Relaxed structures: HfVGa

In HfVGa, a fraction x of the V atoms was replaced by Mo. Every composition used one cell of 12 atoms with 4 of these sites, and the atoms and the lattice relaxed.

HfVGa (P4/nmm), relaxed in r2SCAN (our DFT code):
{"group": "P4/nmm", "origin": 2, "cell": {"a": 3.716, "c": 7.261}, "sites": [["Ga", "2c", 0.25, 0.25, 0.2542], ["Hf", "2c", 0.25, 0.25, 0.6466], ["V", "2a", 0.25, 0.75, 0]]}

HfVGa (P4/nmm), relaxed in PBEsol (our DFT code):
{"group": "P4/nmm", "origin": 2, "cell": {"a": 3.687, "c": 7.224}, "sites": [["Ga", "2c", 0.25, 0.25, 0.2537], ["Hf", "2c", 0.25, 0.25, 0.6445], ["V", "2a", 0.25, 0.75, 0]]}

HfVGa (P4/nmm), relaxed in r2SCAN+D3(BJ) (our DFT code):
{"group": "P4/nmm", "origin": 2, "cell": {"a": 3.697, "c": 7.23}, "sites": [["Ga", "2c", 0.25, 0.25, 0.2543], ["Hf", "2c", 0.25, 0.25, 0.646], ["V", "2a", 0.25, 0.75, 0]]}

HfVGa (P4/nmm), relaxed in TM (VASP):
{"group": "P4/nmm", "origin": 2, "cell": {"a": 3.698, "c": 7.244}, "sites": [["Ga", "2c", 0.25, 0.25, 0.254], ["Hf", "2c", 0.25, 0.25, 0.6449], ["V", "2a", 0.25, 0.75, 0]]}

HfVGa (P4/nmm), relaxed in HISS (our DFT code):
{"group": "P4/nmm", "origin": 2, "cell": {"a": 3.715, "c": 7.233}, "sites": [["Ga", "2c", 0.25, 0.25, 0.2535], ["Hf", "2c", 0.25, 0.25, 0.6517], ["V", "2a", 0.25, 0.75, 0]]}

HfVGa (P4/nmm), relaxed in HSE06 (our DFT code):
{"group": "P4/nmm", "origin": 2, "cell": {"a": 3.727, "c": 7.251}, "sites": [["Ga", "2c", 0.25, 0.25, 0.2539], ["Hf", "2c", 0.25, 0.25, 0.6508], ["V", "2a", 0.25, 0.75, 0]]}

HfVGa (P4/nmm), relaxed in WC (SIESTA):
{"group": "P4/nmm", "origin": 2, "cell": {"a": 3.699, "c": 7.231}, "sites": [["Ga", "2c", 0.25, 0.25, 0.2556], ["Hf", "2c", 0.25, 0.25, 0.6458], ["V", "2a", 0.25, 0.75, 0]]}

Hf4V3MoGa4 (I-42m), relaxed in PBEsol (our DFT code):
{"group": "I-42m", "cell": {"a": 5.215, "c": 14.568}, "sites": [["Ga", "8i", 0.2449, 0.2449, 0.6274], ["Hf", "8i", 0.2459, 0.2459, 0.8206], ["Mo", "2a", 0, 0, 0], ["V", "2b", 0, 0, 0.5], ["V", "4c", 0, 0.5, 0]]}

Hf2VMoGa2 (P-4m2), relaxed in PBEsol (our DFT code):
{"group": "P-4m2", "cell": {"a": 3.688, "c": 7.334}, "sites": [["Ga", "2g", 0, 0.5, 0.7433], ["Hf", "2g", 0, 0.5, 0.3615], ["Mo", "1a", 0, 0, 0], ["V", "1b", 0.5, 0.5, 0]]}

Hf2VMoGa2 (P-4m2), relaxed in r2SCAN+D3(BJ) (our DFT code):
{"group": "P-4m2", "cell": {"a": 3.695, "c": 7.352}, "sites": [["Ga", "2g", 0, 0.5, 0.7435], ["Hf", "2g", 0, 0.5, 0.3613], ["Mo", "1a", 0, 0, 0], ["V", "1b", 0.5, 0.5, 0]]}

Hf2VMoGa2 (P-4m2), relaxed in TM (VASP):
{"group": "P-4m2", "cell": {"a": 3.702, "c": 7.344}, "sites": [["Ga", "2g", 0, 0.5, 0.742], ["Hf", "2g", 0, 0.5, 0.3608], ["Mo", "1a", 0, 0, 0], ["V", "1b", 0.5, 0.5, 0]]}

Hf2VMoGa2 (P-4m2), relaxed in HISS (our DFT code):
{"group": "P-4m2", "cell": {"a": 3.707, "c": 7.369}, "sites": [["Ga", "2g", 0, 0.5, 0.7464], ["Hf", "2g", 0, 0.5, 0.3597], ["Mo", "1a", 0, 0, 0], ["V", "1b", 0.5, 0.5, 0]]}

Hf2VMoGa2 (P-4m2), relaxed in HSE06 (our DFT code):
{"group": "P-4m2", "cell": {"a": 3.711, "c": 7.402}, "sites": [["Ga", "2g", 0, 0.5, 0.746], ["Hf", "2g", 0, 0.5, 0.3612], ["Mo", "1a", 0, 0, 0], ["V", "1b", 0.5, 0.5, 0]]}

Hf2VMoGa2 (P-4m2), relaxed in WC (SIESTA):
{"group": "P-4m2", "cell": {"a": 3.7, "c": 7.351}, "sites": [["Ga", "2g", 0, 0.5, 0.7416], ["Hf", "2g", 0, 0.5, 0.3609], ["Mo", "1a", 0, 0, 0], ["V", "1b", 0.5, 0.5, 0]]}

Hf4VMo3Ga4 (I-42m), relaxed in PBEsol (our DFT code):
{"group": "I-42m", "cell": {"a": 5.245, "c": 14.675}, "sites": [["Ga", "8i", 0.245, 0.245, 0.3705], ["Hf", "8i", 0.2465, 0.2465, 0.1808], ["Mo", "2a", 0, 0, 0], ["Mo", "4c", 0, 0.5, 0], ["V", "2b", 0, 0, 0.5]]}

HfMoGa (P4/nmm), relaxed in r2SCAN (our DFT code):
{"group": "P4/nmm", "origin": 2, "cell": {"a": 3.756, "c": 7.389}, "sites": [["Ga", "2c", 0.25, 0.25, 0.261], ["Hf", "2c", 0.25, 0.25, 0.6398], ["Mo", "2a", 0.25, 0.75, 0]]}

HfMoGa (P4/nmm), relaxed in PBEsol (our DFT code):
{"group": "P4/nmm", "origin": 2, "cell": {"a": 3.733, "c": 7.336}, "sites": [["Ga", "2c", 0.25, 0.25, 0.2617], ["Hf", "2c", 0.25, 0.25, 0.64], ["Mo", "2a", 0.25, 0.75, 0]]}

HfMoGa (P4/nmm), relaxed in r2SCAN+D3(BJ) (our DFT code):
{"group": "P4/nmm", "origin": 2, "cell": {"a": 3.74, "c": 7.357}, "sites": [["Ga", "2c", 0.25, 0.25, 0.2614], ["Hf", "2c", 0.25, 0.25, 0.6396], ["Mo", "2a", 0.25, 0.75, 0]]}

HfMoGa (P4/nmm), relaxed in TM (VASP):
{"group": "P4/nmm", "origin": 2, "cell": {"a": 3.745, "c": 7.342}, "sites": [["Ga", "2c", 0.25, 0.25, 0.2621], ["Hf", "2c", 0.25, 0.25, 0.6403], ["Mo", "2a", 0.25, 0.75, 0]]}

HfMoGa (P4/nmm), relaxed in HISS (our DFT code):
{"group": "P4/nmm", "origin": 2, "cell": {"a": 3.743, "c": 7.387}, "sites": [["Ga", "2c", 0.25, 0.25, 0.2581], ["Hf", "2c", 0.25, 0.25, 0.6389], ["Mo", "2a", 0.25, 0.75, 0]]}

HfMoGa (P4/nmm), relaxed in HSE06 (our DFT code):
{"group": "P4/nmm", "origin": 2, "cell": {"a": 3.754, "c": 7.402}, "sites": [["Ga", "2c", 0.25, 0.25, 0.2587], ["Hf", "2c", 0.25, 0.25, 0.6391], ["Mo", "2a", 0.25, 0.75, 0]]}
